Relaxed structures: amorphous Al82La10Y8 oxide

A learned potential made each cell by melting and quenching, and DFT then relaxed it at 0 K.

A cell of the glass, with its volume free (Al33La4O60Y3), relaxed in r2SCAN+rVV10:
100
Lattice="10.4903 0 0 0 10.4903 0 0 0 10.4903" pbc="T T T"
O 7.887 0.674 0.102
O 9.692 5.807 0.237
Al 8.765 2.208 0.276
Al 5.83 2.509 0.582
Al 9.645 7.674 0.624
O 10.261 2.938 0.765
Al 3.112 4.136 0.849
Al 1.248 2.024 0.875
O 6.033 9.324 0.895
O 3.163 9.474 0.883
O 7.514 3.281 1.015
O 6.635 6.882 1.076
Al 4.688 10.39 1.146
O 4.538 3.25 1.486
O 3.75 5.739 1.465
O 8.702 8.939 1.471
Al 7.499 10.336 1.706
O 1.083 0.718 2.182
O 6.35 1.349 2.156
O 1.998 3.397 2.209
La 0.05 4.94 2.304
O 8.807 1.085 2.406
Al 2.424 10.093 2.353
O 10.238 7.301 2.507
O 4.005 0.354 2.72
Al 6.423 7.433 2.714
Al 7.68 2.574 2.931
Al 3.615 5.969 3.193
Al 8.751 8.263 3.155
Al 10.17 0.417 3.299
O 7.007 9.12 3.251
O 9.035 3.713 3.419
Y 4.822 2.35 3.518
O 1.906 6.23 3.472
O 2.246 8.906 3.549
O 6.417 3.811 3.59
O 7.84 6.767 3.616
O 4.914 7.11 3.559
Al 0.998 7.725 3.848
Al 2.208 3.394 3.977
O 9.922 9.278 4.009
O 3.655 4.5 4.335
La 4.65 9.361 4.587
O 2.949 2.018 4.662
O 7.897 2.019 4.709
Al 9.617 2.723 4.806
O 0.766 3.718 4.801
O 10.407 1.136 4.882
La 7.27 5.051 5.15
O 5.316 1.115 5.424
O 0.734 7.647 5.623
O 3.111 10.155 6.039
Al 6.926 1.496 6.074
Al 3.753 4.657 6.166
Al 3.37 1.491 6.317
O 9.483 3.677 6.282
Y 10.148 9.745 6.299
O 5.713 8.374 6.519
O 7.871 0.046 6.551
O 5.081 5.698 6.568
Al 0.821 3.726 6.717
O 2.083 5.085 6.69
O 4.237 3.132 6.911
O 7.064 3.251 6.893
Al 1.508 6.784 6.92
O 8.549 7.918 6.873
Al 7.208 9.011 7.124
O 1.728 2.241 7.159
O 3.085 7.484 7.411
Al 4.903 7.172 7.545
Al 2.966 9.405 7.604
Al 8.762 3.656 7.863
O 1.268 9.412 7.901
O 6.202 1.278 8.021
Al 5.672 3.002 7.956
O 3.535 0.879 8.14
O 8.203 5.312 8.247
O 0.283 6.577 8.235
Al 9.001 6.905 8.21
O 0.093 3.934 8.408
O 9.431 10.171 8.504
Al 7.914 0.563 8.799
Al 2.167 1.809 8.835
O 6.736 9.521 8.803
Al 5.082 0.148 8.852
O 4.173 9.108 8.868
O 8.538 2.326 8.967
O 5.642 6.929 9.161
Al 0.401 9.813 9.379
Al 0.407 5.234 9.505
O 5.763 3.632 9.568
O 8.343 7.606 9.706
O 1.094 0.848 9.917
Al 6.647 8.164 10.139
Y 7.136 5.277 10.25
O 2.522 2.778 10.266
O 5.007 1.052 10.376
O 1.895 5.292 10.391
La 3.039 7.421 10.38
O 0.605 8.421 10.44

A cell of the glass, with its volume free (Al33La4O60Y3), relaxed in r2SCAN+rVV10:
100
Lattice="10.6749 0 0 0 10.6749 0 0 0 10.6749" pbc="T T T"
Al 2.313 4.121 0.102
La 4.287 6.586 0.076
O 7.882 7.687 0.163
O 4.826 2.115 0.538
Al 9.566 7.946 0.628
O 1.757 6.749 0.77
Al 7.653 6.073 0.919
O 1.744 9.53 0.9
Al 0.354 0.034 0.96
O 9.421 5.906 0.964
O 9.442 9.791 0.959
Al 3.476 10.251 1.082
O 0.901 4.105 1.157
Al 6.433 2.154 1.273
O 3.604 4.233 1.338
O 7.493 0.808 1.429
Al 0.427 5.827 1.641
O 4.211 8.816 1.726
O 0.583 1.369 1.991
Al 3.965 2.545 2.079
O 10.54 7.7 2.161
Al 8.086 10.031 2.181
O 3.452 0.822 2.359
O 6.824 6.234 2.486
O 4.108 6.59 2.523
O 6.874 8.908 2.517
Al 0.914 2.939 2.589
Al 5.521 7.845 2.727
O 5.627 2.655 2.813
Y 2.25 7.948 2.832
Al 3.267 5.071 2.955
O 1.58 5.764 3.122
O 2.658 3.219 3.31
O 10.433 3.7 3.649
O 9.218 9.756 3.566
Al 9.809 8.086 3.733
Al 7.57 5.67 4.019
Al 3.604 0.275 4.076
O 7.731 3.892 4.089
O 9.052 6.593 4.287
O 2.65 9.517 4.278
O 5.284 0.137 4.445
Al 6.445 2.597 4.384
O 7.829 1.494 4.519
Al 9.166 2.795 4.486
O 4.213 4.848 4.45
O 5.381 7.908 4.51
O 0.549 8.091 4.735
O 10.278 1.29 4.886
Al 8.896 0.113 4.994
O 2.989 1.547 5.217
Al 3.433 3.354 5.163
Al 5.976 9.417 5.197
La 0.444 5.443 5.271
Al 4.76 6.384 5.324
O 6.598 5.865 5.459
O 3.073 7.06 5.451
O 7.723 9.573 5.633
O 5.276 2.825 5.743
Al 2.018 8.496 5.74
O 9.492 3.246 6.241
O 2.296 4.2 6.242
Al 10.265 1.66 6.61
Al 2.567 0.866 6.761
O 2.454 9.816 6.882
O 9.208 0.289 6.96
O 5.701 9.597 6.958
O 1.182 7.427 7.051
Al 6.653 5.858 7.205
O 4.894 6.118 7.203
Al 7.36 10.344 7.254
Al 5.441 2.159 7.371
O 9.936 5.629 7.392
O 1.129 1.585 7.462
Y 2.74 5.989 7.593
La 9.772 7.968 7.576
O 3.937 1.248 7.839
O 6.867 1.279 7.832
Al 9.181 4.126 7.754
O 7.407 4.378 8.015
O 7.547 7.107 8.003
Y 4.12 9.475 8.422
O 9.945 2.894 8.802
O 5.12 3.144 8.841
O 7.902 9.589 8.79
Al 0.798 2.038 9.15
O 2.826 7.909 9.232
Al 7.082 8.133 9.339
Al 6.531 3.959 9.536
O 2.855 5.15 9.536
Al 3.983 1.861 9.641
O 5.427 8.269 9.67
La 8.512 0.969 9.83
O 10.557 8.081 9.846
O 2.311 2.556 9.917
O 0.18 0.666 9.999
O 3.736 0.132 10.132
Al 1.538 8.104 10.348
O 6.433 5.427 10.474
O 7.363 2.918 10.655

A cell of the glass, with its volume free (Al33La4O60Y3), relaxed in r2SCAN+rVV10:
100
Lattice="10.494 0 0 0 10.494 0 0 0 10.494" pbc="T T T"
O 4.621 8.644 0.218
O 1.624 0.438 0.343
O 3.319 5.045 0.386
O 8.888 0.307 0.632
Al 8.406 1.984 0.579
O 7.345 8.099 0.678
Al 1.361 2.188 0.872
O 4.628 0.841 1.083
O 0.869 4.127 1.116
O 10.013 8.497 1.135
Al 0.86 7.37 1.448
Al 5.787 8.077 1.411
O 5.36 3.493 1.487
O 8.477 5.678 1.508
Al 8.632 7.483 1.633
O 2.551 7.625 1.635
Y 3.079 9.777 1.59
Al 3.593 6.204 1.688
O 5.296 6.478 1.936
Al 10.059 10.372 1.938
O 0.072 1.633 1.996
O 2.722 2.577 2.004
O 8.562 3.14 1.958
Al 9.896 4.61 2.068
Al 4.451 2.167 2.213
O 0.022 6.32 2.619
O 5.886 9.193 2.812
O 0.981 9.713 2.801
Al 1.95 3.938 2.927
La 6.756 4.472 3.188
O 2.97 5.429 3.156
O 8.756 0.321 3.325
O 8.424 8.028 3.337
Al 9.505 2.217 3.46
O 0.196 3.808 3.472
Al 7.499 9.586 3.578
O 3.294 9.27 3.743
O 4.909 1.95 3.886
Al 9.652 6.867 4.081
Al 1.633 9.122 4.279
Al 4.904 9.059 4.475
O 8.254 3.143 4.582
O 2.44 3.318 4.552
Al 3.878 5.884 4.718
O 4.982 4.492 4.803
O 8.443 5.815 4.787
O 4.962 7.301 4.807
O 0.48 7.779 4.755
O 0.079 1.709 4.88
Al 4.077 2.98 5.051
O 6.658 9.662 5.128
Al 0.892 3.191 5.354
Al 8.772 4.281 5.938
O 0.055 4.697 5.893
O 2.695 5.939 6.02
O 4.315 9.855 6.017
O 1.523 9.536 6.07
La 6.971 7.357 6.32
Y 9.53 0.611 6.375
Al 0.308 8.25 6.461
Y 5.784 0.842 6.613
O 9.204 8.893 6.615
O 4.016 2.313 6.654
O 1.479 3.086 7.127
Al 2.987 9.69 7.089
O 9.126 2.874 7.174
O 7.689 5.144 7.182
Al 1.23 5.159 7.182
O 5.133 5.914 7.224
O 0.805 6.913 7.425
O 6.416 2.853 7.512
Al 3.517 6.442 7.525
O 7.741 0.613 7.636
Al 6.066 4.543 7.707
O 3.545 8.203 8.018
Al 2.914 2.363 8.099
O 2.582 0.548 8.157
O 6.466 8.248 8.346
O 10.419 1.036 8.362
Al 7.826 2.231 8.381
Al 0.042 2.889 8.438
O 2.602 5.251 8.454
O 5.143 0.067 8.725
O 0.166 4.708 8.71
O 0.673 9.037 8.901
Al 4.965 8.819 9.001
O 9.119 7.253 9.082
Al 0.353 7.353 9.053
Al 1.187 0.156 9.172
La 8.364 9.41 9.292
O 4.211 2.669 9.432
O 6.046 4.771 9.482
O 1.6 2.807 9.621
La 8.365 5.281 9.602
O 9.067 2.867 9.667
Al 5.228 1.288 9.976
O 6.926 1.776 10.045
Al 1.653 4.795 9.986
Al 4.739 4.088 10.417
O 0.95 6.469 10.422

A cell of the glass, with its volume free (Al32La4O60Y4), relaxed in r2SCAN+rVV10:
100
Lattice="10.4201 0 0 0 10.4201 0 0 0 10.4201" pbc="T T T"
O 8.894 1.02 0.404
O 6.485 5.595 0.37
O 9.872 8.578 0.353
Al 5.62 7.265 0.471
O 7.27 8.075 0.999
O 3.038 9.342 1.323
O 0.495 2.945 1.407
Al 4.21 3.436 1.353
Al 3.238 6.535 1.416
O 3.322 1.91 1.512
Y 10.366 5.185 1.64
O 8.491 3.763 1.658
O 1.544 6.775 1.67
Al 9.318 2.134 1.76
O 3.094 4.73 1.804
Al 7.045 4.712 1.83
Y 0.799 8.831 2.043
Al 3.87 0.268 2.095
O 4.76 7.208 2.076
O 5.632 0.155 2.162
O 5.611 3.716 2.391
O 0.334 0.568 2.589
Al 7.869 7.888 2.728
O 7.489 6.052 2.92
O 9.601 7.409 3.045
Y 1.679 2.123 3.164
O 8.285 9.692 3.187
O 8.914 1.82 3.495
Al 2.576 4.928 3.504
O 3.105 0.451 3.612
O 0.902 4.434 3.632
Al 6.608 10.15 3.613
O 6.401 8.335 3.837
Al 9.654 0.15 3.948
Al 4.893 7.282 3.852
O 3.203 6.439 3.954
O 3.416 3.48 4.139
Al 5.311 3.798 4.224
O 0.504 9.227 4.39
O 7.135 3.84 4.537
O 5.474 5.62 4.53
Al 7.441 5.59 4.643
O 6.591 1.123 4.742
Al 10.108 7.64 4.778
Al 8.15 2.459 4.964
O 4.097 8.351 5.1
O 1.039 6.606 5.24
Al 0.326 4.878 5.322
O 9.146 5.857 5.296
Y 2.643 10.057 5.454
O 1.745 1.775 5.649
O 9.761 3.307 5.597
Al 2.761 7.082 5.601
O 9.49 0.613 5.777
Al 2.972 3.189 6.044
O 4.849 3.576 6.037
O 9.013 8.224 6.154
O 1.783 4.457 6.326
O 6.928 6.309 6.268
Al 0.131 1.951 6.395
Al 5.427 5.265 6.439
Al 6.284 1.105 6.529
O 4.506 0.429 6.577
O 7.594 2.36 6.736
O 2.15 8.362 6.716
O 3.998 6.309 6.756
O 7.099 10.014 6.935
Al 8.615 6.626 6.98
Al 8.874 9.762 7.06
La 5.565 8.336 7.337
O 3.073 2.688 7.806
O 8.847 4.886 7.93
O 10.333 6.891 7.915
Al 4.064 1.276 8.043
Al 8.579 3.104 7.981
Al 0.974 8.305 7.983
O 0.013 9.8 8.037
O 10.141 2.262 8.106
O 5.804 4.918 8.187
O 5.743 1.674 8.381
O 7.62 7.048 8.576
La 3.069 5.366 8.689
Al 5.778 3.336 8.973
Al 10.137 5.566 9
O 8.279 9.491 9.115
O 3.467 0.373 9.333
Al 7.417 5.345 9.271
O 2.059 8.064 9.31
O 7.492 3.437 9.39
O 5.487 8.618 9.639
O 1.011 4.716 9.719
La 1.589 2.274 9.859
Al 9.827 10.141 9.88
Al 8.451 7.83 10.043
O 4.426 3.468 10.057
Al 2.56 9.524 10.07
O 9.051 6.018 10.313
O 4.047 6.497 10.276
O 1.083 0.109 10.357
La 6.63 0.119 10.362

A cell of the glass, with its volume free (Al33La4O60Y3), relaxed in r2SCAN+rVV10:
100
Lattice="10.7028 0 0 0 10.7028 0 0 0 10.7028" pbc="T T T"
O 5.651 0.375 0.421
O 0.314 0.071 0.601
Al 7.362 0.063 0.731
O 2.197 5.05 0.668
O 0.087 6.948 0.724
O 7.683 9.051 0.76
O 3.029 10.54 0.926
Al 1.453 3.461 1.042
Al 1.789 6.804 1.031
O 5.159 3.557 1.204
O 5.691 6.451 1.323
O 7.765 4.578 1.39
Al 1.407 0.496 1.832
O 3.171 7.687 1.893
O 2.246 2.171 2.066
O 0.14 3.597 2.182
La 9.164 6.58 2.155
Al 3.408 9.396 2.202
O 7.627 0.882 2.283
Al 5.962 4.922 2.257
La 5.086 1.536 2.548
Y 6.465 8.218 2.513
O 5.003 9.74 2.746
La 8.675 2.988 2.851
O 1.455 6.298 2.915
O 0.042 1.096 3.106
O 8.613 8.479 3.228
O 2.198 10.158 3.244
O 4.26 5.24 3.349
Al 3.163 6.588 3.335
Al 1.138 2.498 3.529
O 6.172 3.513 3.522
O 6.902 6.137 3.497
O 9.66 5.177 4.018
Y 9.156 10.35 3.955
Al 0.664 5.5 4.25
O 1.436 3.974 4.518
Al 5.079 4.327 4.658
Al 2.633 0.126 4.863
O 2.122 1.763 4.863
O 3.199 7.466 4.897
O 6.301 8.407 4.894
O 7.223 0.527 5.049
O 4.366 0.16 5.144
Al 6.726 6.734 5.151
O 8.259 3.334 5.3
Al 5.905 10.008 5.443
O 0.638 6.771 5.492
O 4.281 3.132 5.631
Al 9.027 4.876 5.645
O 9.872 1.081 5.707
O 5.405 5.691 5.741
Al 1.744 8.108 5.801
Al 8.261 1.702 5.941
Al 2.497 3.362 5.878
O 1.543 9.877 5.948
O 8.223 6.427 6.075
O 9.681 9.182 6.14
Al 3.863 6.461 6.363
O 2.656 5.135 6.498
O 10.387 4.614 6.709
Al 10.646 10.559 6.717
Al 9.019 7.803 7.034
Al 0.928 5.949 7.204
O 5.829 10.125 7.212
La 5.192 1.617 7.297
O 1.972 2.605 7.431
O 2.197 7.454 7.37
O 7.742 1.8 7.544
O 4.67 7.524 7.477
O 10.333 7.052 7.995
O 7.675 8.347 8.028
Al 5.804 8.65 8.202
O 10.627 0.581 8.337
Y 10.657 3.178 8.314
O 1.174 5.086 8.775
Al 3.203 7.833 8.819
Al 2.59 2.34 9.043
O 3.684 1.051 9.065
Al 7.808 2.084 9.227
O 4.175 9.213 9.253
O 6.123 2.349 9.404
O 3.704 3.693 9.366
O 8.773 3.54 9.563
O 3.864 6.342 9.634
Al 2.656 5.089 9.662
Al 0.013 7.472 9.712
O 9.675 8.915 9.698
O 6.264 5.003 9.771
O 6.195 7.926 9.8
Al 7.983 8.175 9.861
Al 10.078 10.612 9.9
O 1.811 7.678 9.993
O 1.281 2.721 10.143
O 8.443 0.736 10.171
Al 5.264 3.593 10.189
Al 7.948 4.908 10.332
Al 5.459 6.489 10.316
O 8.583 6.523 10.258
Al 4.167 10.601 10.276

A cell of the glass, with its volume free (Al33La4O60Y3), relaxed in r2SCAN+rVV10:
100
Lattice="10.4843 0 0 0 10.4843 0 0 0 10.4843" pbc="T T T"
O 5.934 0.049 0.032
Al 4.374 0.846 0.109
O 2.807 8.998 0.069
O 0.915 0.33 0.264
O 10.265 5.352 0.304
Al 0.783 2.043 0.381
Al 9.009 4.174 0.611
O 2.805 4.956 0.628
Y 9.186 7.3 0.561
O 7.449 8.834 0.822
Al 1.285 8.988 0.873
O 9.753 2.625 0.979
Al 1.287 5.553 1.152
La 5.943 3.927 1.259
O 4.813 7.918 1.391
Al 7.126 0.11 1.467
O 7.424 6.286 1.505
O 1.425 7.264 1.451
O 7.071 1.887 1.579
O 3.698 0.347 1.728
Al 6.482 7.715 1.869
O 1.675 2.209 1.99
O 8.786 0.27 2.309
O 8.256 4.026 2.274
Al 4.507 9.364 2.312
Al 8.624 2.174 2.538
Al 2.219 0.668 2.63
O 1.109 9.725 2.57
O 0.895 4.951 2.72
O 9.53 7.864 2.778
O 6.107 9.909 2.815
Al 9.837 9.588 3.069
Al 0.949 3.313 3.181
O 4.97 3.37 3.445
O 6.261 7.364 3.63
O 10.08 2.444 3.794
La 8.121 5.815 3.827
O 3.533 5.936 3.811
O 3.709 8.655 3.795
La 1.199 7.026 3.905
O 7.795 2.025 4.292
Al 3.713 4.264 4.269
Al 4.664 7.185 4.3
O 2.709 0.665 4.358
O 2.212 3.327 4.435
Al 6.235 2.842 4.61
O 9.671 9.801 4.759
O 10.08 5.684 4.928
La 7.107 10.122 5.104
O 6.536 4.524 5.173
Al 3.215 9.651 5.19
Al 9.325 2.075 5.431
Al 2.176 1.918 5.497
O 5.616 1.556 5.584
O 1.672 8.991 5.751
O 0.559 1.41 6.048
O 3.972 4.428 6.045
O 4.938 6.965 6.059
O 4.598 9.564 6.212
Al 0 10.072 6.325
Al 5.5 5.309 6.365
O 7.343 7.989 6.428
O 9.042 3.502 6.491
Al 10.281 4.891 6.493
O 1.536 6.179 6.495
O 8.802 0.669 6.597
O 2.872 1.902 7.074
O 1.099 3.798 7.123
Al 2.55 4.832 7.075
Al 1.36 7.813 7.091
Al 5.64 8.384 7.144
O 10.126 8.357 7.137
Al 8.652 7.415 7.469
Y 5.108 1.323 7.628
O 9.147 5.711 7.574
O 6.509 5.238 7.758
Al 1.164 2.094 7.915
Al 7.955 4.132 7.932
O 6.413 9.98 7.854
O 7.154 2.468 8.139
O 1.041 10.337 8.083
Al 8.387 1.239 8.229
O 2.619 8.035 8.235
O 3.334 4.979 8.587
O 10.049 1.716 8.794
O 5.533 7.757 8.844
Al 2.511 9.648 8.939
O 3.714 0.38 9.046
O 7.937 7.504 9.122
Al 6.615 6.192 9.269
O 8.472 10.332 9.345
Al 6.916 9.285 9.493
Al 10.257 10.337 9.45
O 1.763 2.739 9.577
O 7.899 4.551 9.767
Al 3.166 3.785 9.86
Y 3.711 6.963 10.068
O 0.023 8.685 10.123
O 4.427 2.615 10.333
O 5.392 5.594 10.337
